Relaxed structures from a DFT study of the reaction Si-H* + Hf(NEtMe)4 → Si-Hf(NEtMe)3* + HNEtMe (ligand exchange on a hydrogen-ended surface) on Si0.5Ge0.5(100)-(2×1), with one H on each dimer atom

They can include metastable forms and reference structures, such as a clean host or a free molecule. Learned potentials proposed many of the starting structures, and made any amorphous part.

A slab (C9Ge28H47HfN3Si28), relaxed in r2SCAN+rVV10 with the first 32 atoms held:
116
Lattice="11.0667 0 0 0 11.0667 0 0 0 32.5" pbc="T T F"
H 3.598 0.842 6.015
H 9.121 0.841 6.006
H 4.704 1.916 6.021
H 10.257 1.954 6.036
H 0.807 3.582 6.037
H 6.372 3.599 6.017
H 1.93 4.685 6.029
H 7.483 4.721 6.046
H 9.133 6.326 6.044
H 3.584 6.371 6
H 4.724 7.488 6.036
H 10.237 7.505 6.044
H 0.831 9.102 6.049
H 6.342 9.119 6.042
H 1.928 10.234 6.017
H 7.467 10.225 6.018
Ge 2.767 0 6.959
Ge 8.3 0 6.959
Si 0 2.767 6.959
Ge 5.533 2.767 6.959
Ge 2.767 5.533 6.959
Si 8.3 5.533 6.959
Si 0 8.3 6.959
Si 5.533 8.3 6.959
Si 1.383 1.383 8.343
Ge 6.917 1.383 8.343
Si 4.15 4.15 8.343
Ge 9.683 4.15 8.343
Si 1.383 6.917 8.343
Si 6.917 6.917 8.343
Ge 4.15 9.683 8.343
Ge 9.683 9.683 8.343
Si 2.722 2.809 9.672
Si 0.052 5.511 9.701
Ge 5.535 5.532 9.726
Ge 2.753 8.278 9.742
Si 8.26 8.301 9.685
Si 5.549 11.048 9.712
Ge 11.064 0.048 9.763
Ge 8.332 2.739 9.788
Ge 4.115 1.386 10.979
Ge 9.667 6.898 10.981
Si 1.367 4.126 11.137
Si 6.939 4.162 11.067
Si 1.394 9.7 11.057
Si 9.716 1.404 11.236
Ge 4.158 6.916 11.225
Ge 6.908 9.666 11.161
Ge 5.529 2.774 12.363
Si 8.298 5.538 12.36
Ge 11.05 8.32 12.359
Si 2.769 11.059 12.35
Si 0.034 2.775 12.593
Ge 2.713 5.498 12.623
Si 5.544 8.305 12.63
Ge 8.341 11.052 12.63
Si 1.456 1.287 13.819
Si 7.005 6.842 13.824
Si 4.085 9.77 13.822
Ge 6.825 1.428 13.922
Ge 4.218 4.079 13.947
Ge 9.665 4.274 13.886
Ge 1.231 6.955 13.938
Si 9.772 9.593 13.908
Si 0.515 10.572 15.043
Si 4.996 0.445 15.104
Ge 3.262 2.166 15.14
Ge 7.774 3.327 15.118
Si 6.081 5.078 15.076
Ge 8.823 7.747 15.118
Ge 2.258 8.859 15.077
Si 10.564 6.003 15.315
H 5.344 0.033 16.498
H 5.804 5.478 16.488
H 8.296 8.181 16.5
H 2.637 8.589 16.541
H 0.204 10.936 16.457
H 2.834 2.493 16.583
H 8.081 3.021 16.592
H 3.531 6.344 16.579
H 2.411 4.989 16.677
H 10.299 1.981 17.048
C 3.012 5.685 17.288
H 3.763 5.071 17.801
Hf 0.297 5.755 17.962
H 0.011 8.456 18.031
H 9.002 1.48 18.142
C 10.015 1.883 18.098
N 2.161 6.437 18.192
H 9.331 3.902 18.356
H 3.54 7.991 18.444
H 9.387 8.775 18.384
H 10.684 1.159 18.565
H 1.615 2.194 18.729
N 0.327 3.881 18.683
H 7.495 6.079 18.654
C 10.093 3.234 18.795
C 10.29 8.3 18.785
C 2.863 7.371 19.05
N 10.11 6.88 19.051
H 7.472 7.768 19.163
C 1.409 3.122 19.275
H 2.324 3.716 19.276
C 7.663 6.748 19.502
H 2.127 8.049 19.492
H 10.596 8.843 19.69
H 4.418 6.022 19.753
H 9.822 3.114 19.857
C 9.084 6.586 20.035
C 3.657 6.69 20.16
H 1.179 2.852 20.316
H 6.934 6.513 20.28
H 9.224 5.557 20.379
H 2.994 6.104 20.8
H 4.167 7.433 20.776
H 9.224 7.231 20.915

A slab (C9Ge28H47HfN3Si28), relaxed in r2SCAN+rVV10 with the first 32 atoms held:
116
Lattice="11.0667 0 0 0 11.0667 0 0 0 32.5" pbc="T T F"
H 3.598 0.842 6.015
H 9.121 0.841 6.006
H 4.704 1.916 6.021
H 10.257 1.954 6.036
H 0.807 3.582 6.037
H 6.372 3.599 6.017
H 1.93 4.685 6.029
H 7.483 4.721 6.046
H 9.133 6.326 6.044
H 3.584 6.371 6
H 4.724 7.488 6.036
H 10.237 7.505 6.044
H 0.831 9.102 6.049
H 6.342 9.119 6.042
H 1.928 10.234 6.017
H 7.467 10.225 6.018
Ge 2.767 0 6.959
Ge 8.3 0 6.959
Si 0 2.767 6.959
Ge 5.533 2.767 6.959
Ge 2.767 5.533 6.959
Si 8.3 5.533 6.959
Si 0 8.3 6.959
Si 5.533 8.3 6.959
Si 1.383 1.383 8.343
Ge 6.917 1.383 8.343
Si 4.15 4.15 8.343
Ge 9.683 4.15 8.343
Si 1.383 6.917 8.343
Si 6.917 6.917 8.343
Ge 4.15 9.683 8.343
Ge 9.683 9.683 8.343
Si 2.72 2.809 9.674
Si 0.049 5.509 9.703
Ge 5.53 5.534 9.724
Ge 2.754 8.28 9.74
Si 8.262 8.301 9.686
Si 5.548 11.047 9.712
Ge 11.065 0.046 9.765
Ge 8.336 2.741 9.786
Ge 4.113 1.385 10.979
Ge 9.666 6.896 10.984
Si 1.36 4.122 11.141
Si 6.939 4.165 11.058
Si 1.398 9.698 11.06
Si 9.723 1.41 11.235
Ge 4.15 6.916 11.225
Ge 6.91 9.668 11.16
Ge 5.541 2.77 12.349
Si 8.282 5.546 12.36
Ge 0 8.301 12.361
Si 2.765 11.065 12.357
Si 0.028 2.778 12.611
Ge 2.704 5.492 12.624
Si 5.541 8.304 12.622
Ge 8.35 11.06 12.621
Si 1.459 1.286 13.848
Si 6.987 6.847 13.833
Si 4.091 9.771 13.812
Ge 6.839 1.437 13.918
Ge 4.224 4.073 13.919
Ge 9.646 4.294 13.884
Si 9.79 9.598 13.879
Ge 1.237 6.944 13.97
Si 5.017 0.437 15.091
Ge 3.3 2.166 15.133
Ge 7.763 3.341 15.136
Si 6.047 5.084 15.086
Ge 8.813 7.782 15.091
Ge 2.286 8.848 15.084
Si 0.525 10.545 15.052
Si 10.528 6.033 15.331
H 10.437 2.171 16.236
H 5.364 0.025 16.485
H 0.589 3.428 16.452
H 5.687 5.486 16.483
H 8.331 8.262 16.469
H 2.717 8.581 16.537
H 0.175 10.869 16.467
H 2.952 2.524 16.588
H 8.113 3.029 16.604
C 0.019 2.646 16.987
H 0.748 1.901 17.327
H 7.961 5.864 17.679
Hf 10.65 5.178 17.992
N 10.327 3.207 18.085
H 9.008 1.594 18.233
H 0.802 7.46 18.201
H 2.536 7.195 18.284
H 6.374 7.541 18.353
H 7.962 8.291 18.561
C 7.963 6.131 18.749
H 2.154 2.86 18.799
C 1.591 6.955 18.784
C 9.682 2.183 18.875
N 1.362 5.518 18.851
C 7.306 7.497 18.92
H 3.372 5.015 19.118
H 10.447 1.477 19.235
H 7.335 5.375 19.249
N 9.336 6.057 19.237
C 2.399 4.848 19.608
H 8.107 3.404 19.704
C 2.16 3.361 19.768
H 1.598 7.413 19.784
C 8.911 2.752 20.048
H 7.072 7.69 19.968
H 1.201 3.168 20.254
H 2.951 2.916 20.372
H 8.47 1.948 20.639
H 2.478 5.319 20.601
C 9.487 6.428 20.627
H 9.565 3.339 20.697
H 9.278 7.49 20.804
H 10.508 6.228 20.955
H 8.806 5.848 21.268
